Relaxed surfaces of La2Ni2Sn3Sb (Pmma)

Miller indices refer to the conventional cell with roughly a = 4.5 Å, b = 4.5 Å, c = 18.5 Å. A slab's termination, or an adsorbate's site, needn't be the most stable one. Unless it was free, the lattice is the bulk crystal's, which may come from another functional.

A (001) slab (4 La, 4 Ni, 2 Sb and 6 Sn atoms), relaxed in r2SCAN:
16
Lattice="4.5381 0 0 0 4.6176 0 0 0 31.9185" pbc="T T F"
Sb 2.269 1.154 7.824
La 0 3.463 8.73
Ni 2.269 1.154 10.292
Sn 2.269 3.463 11.44
Sn 0 1.154 11.469
Ni 0 3.463 12.627
La 2.269 1.154 13.997
Sn 0 3.463 15.102
Sn 0 1.154 16.817
La 2.269 3.463 17.922
Ni 0 1.154 19.291
Sn 0 3.463 20.45
Sn 2.269 1.154 20.478
Ni 2.269 3.463 21.626
La 0 1.154 23.188
Sb 2.269 3.463 24.094

A (001) slab with H added as an adsorbate (1 H, 8 La, 8 Ni, 4 Sb and 12 Sn atoms), relaxed in r2SCAN with the first 16 atoms held:
33
Lattice="4.5381 4.6176 0 -4.5381 4.6176 0 0 0 31.9185" pbc="T T F"
Sb -2.269 5.772 6.574
Sb 2.269 5.772 6.574
La 0 3.463 7.48
La 0 8.081 7.48
Ni -2.269 5.772 9.042
Ni 2.269 5.772 9.042
Sn 0 1.154 10.219
Sn -2.269 3.463 10.19
Sn 2.269 3.463 10.19
Sn 0 5.772 10.219
Ni 0 3.463 11.377
Ni 0 8.081 11.377
La -2.269 5.772 12.747
La 2.269 5.772 12.747
Sn 0 3.463 13.852
Sn 0 8.081 13.852
Sn -0.004 1.154 15.562
Sn -0.004 5.772 15.562
La -2.274 3.463 16.681
La 2.27 3.463 16.691
Ni -0.002 1.145 18.04
Ni -0.002 5.782 18.04
Sn -0.016 3.463 19.179
Sn -2.269 5.766 19.233
Sn 2.269 5.777 19.233
Sn 0.008 8.081 19.219
Ni -2.266 3.463 20.437
Ni 2.251 3.463 20.377
La 0.015 1.238 21.858
La 0.015 5.689 21.858
Sb 2.366 3.463 22.845
Sb -2.381 3.463 22.93
H -0.588 3.463 23.217

A (001) slab with H added as an adsorbate (1 H, 8 La, 8 Ni, 4 Sb and 12 Sn atoms), relaxed in r2SCAN with the first 16 atoms held:
33
Lattice="4.5381 4.6176 0 -4.5381 4.6176 0 0 0 31.9185" pbc="T T F"
Sb -2.269 5.772 6.574
Sb 2.269 5.772 6.574
La 0 3.463 7.48
La 0 8.081 7.48
Ni -2.269 5.772 9.042
Ni 2.269 5.772 9.042
Sn 0 1.154 10.219
Sn -2.269 3.463 10.19
Sn 2.269 3.463 10.19
Sn 0 5.772 10.219
Ni 0 3.463 11.377
Ni 0 8.081 11.377
La -2.269 5.772 12.747
La 2.269 5.772 12.747
Sn 0 3.463 13.852
Sn 0 8.081 13.852
Sn 0 1.156 15.561
Sn 0 5.77 15.562
La -2.274 3.463 16.687
La 2.274 3.463 16.687
Ni 0 1.143 18.039
Ni 0 5.783 18.039
Sn 0 3.463 19.174
Sn -2.269 5.772 19.229
Sn 2.269 5.772 19.229
Sn 0 8.081 19.224
Ni -2.248 3.463 20.408
Ni 2.248 3.463 20.408
La 0 1.175 21.853
La 0 5.752 21.853
Sb -2.198 3.463 22.887
Sb 2.198 3.463 22.887
H 0 3.463 23.052

A (001) slab with H added as an adsorbate (1 H, 8 La, 8 Ni, 4 Sb and 12 Sn atoms), relaxed in r2SCAN with the first 16 atoms held:
33
Lattice="4.5381 4.6176 0 -4.5381 4.6176 0 0 0 31.9185" pbc="T T F"
Sb -2.269 5.772 6.574
Sb 2.269 5.772 6.574
La 0 3.463 7.48
La 0 8.081 7.48
Ni -2.269 5.772 9.042
Ni 2.269 5.772 9.042
Sn 0 1.154 10.219
Sn -2.269 3.463 10.19
Sn 2.269 3.463 10.19
Sn 0 5.772 10.219
Ni 0 3.463 11.377
Ni 0 8.081 11.377
La -2.269 5.772 12.747
La 2.269 5.772 12.747
Sn 0 3.463 13.852
Sn 0 8.081 13.852
Sn 0 1.154 15.57
Sn 0 5.772 15.57
La -2.269 3.463 16.707
La 2.269 3.463 16.65
Ni 0 1.154 18.05
Ni 0 5.772 18.05
Sn 0.016 3.463 19.228
Sn -0.016 8.081 19.228
Sn -2.269 5.786 19.266
Sn 2.269 5.758 19.266
Ni -2.269 3.463 20.367
Ni 2.269 3.463 20.452
La 0 1.154 21.924
La 0 5.772 21.924
Sb -2.269 3.463 22.841
Sb 2.269 3.463 22.975
H 2.269 3.463 24.678

A (001) slab with CO added as an adsorbate (1 C, 8 La, 8 Ni, 1 O, 4 Sb and 12 Sn atoms), relaxed in r2SCAN with the first 16 atoms held:
34
Lattice="4.5381 4.6176 0 -4.5381 4.6176 0 0 0 31.9185" pbc="T T F"
Sb -2.269 5.772 6.574
Sb 2.269 5.772 6.574
La 0 3.463 7.48
La 0 8.081 7.48
Ni -2.269 5.772 9.042
Ni 2.269 5.772 9.042
Sn 0 1.154 10.219
Sn -2.269 3.463 10.19
Sn 2.269 3.463 10.19
Sn 0 5.772 10.219
Ni 0 3.463 11.377
Ni 0 8.081 11.377
La -2.269 5.772 12.747
La 2.269 5.772 12.747
Sn 0 3.463 13.852
Sn 0 8.081 13.852
Sn 0 1.154 15.564
Sn 0 5.772 15.567
La -2.269 3.463 16.687
La 2.269 3.463 16.687
Ni 0 1.154 18.034
Ni 0 5.772 18.04
Sn 0 3.463 19.21
Sn -2.269 5.772 19.25
Sn 2.269 5.772 19.25
Sn 0 8.081 19.21
Ni -2.269 3.463 20.4
Ni 2.269 3.463 20.4
La 0 1.154 21.98
La 0 5.772 21.952
Sb -2.269 3.463 22.871
Sb 2.269 3.463 22.871
C 0 1.154 24.64
O 0 1.154 25.772

A (001) slab with CO added as an adsorbate (1 C, 8 La, 8 Ni, 1 O, 4 Sb and 12 Sn atoms), relaxed in r2SCAN with the first 16 atoms held:
34
Lattice="4.5381 4.6176 0 -4.5381 4.6176 0 0 0 31.9185" pbc="T T F"
Sb -2.269 5.772 6.574
Sb 2.269 5.772 6.574
La 0 3.463 7.48
La 0 8.081 7.48
Ni -2.269 5.772 9.042
Ni 2.269 5.772 9.042
Sn 0 1.154 10.219
Sn -2.269 3.463 10.19
Sn 2.269 3.463 10.19
Sn 0 5.772 10.219
Ni 0 3.463 11.377
Ni 0 8.081 11.377
La -2.269 5.772 12.747
La 2.269 5.772 12.747
Sn 0 3.463 13.852
Sn 0 8.081 13.852
Sn 0.007 1.154 15.571
Sn 0.009 5.772 15.565
La -2.261 3.464 16.688
La 2.277 3.462 16.689
Ni 0.012 1.155 18.044
Ni 0.012 5.772 18.036
Sn 0.01 3.467 19.21
Sn -2.253 5.772 19.249
Sn 2.277 5.772 19.249
Sn 0.01 8.079 19.209
Ni -2.259 3.462 20.388
Ni 2.28 3.463 20.387
La 0.015 1.157 21.937
La 0.017 5.777 22.022
Sb -2.252 3.468 22.854
Sb 2.284 3.465 22.854
O 0.01 5.771 24.896
C -0.057 5.711 26.022
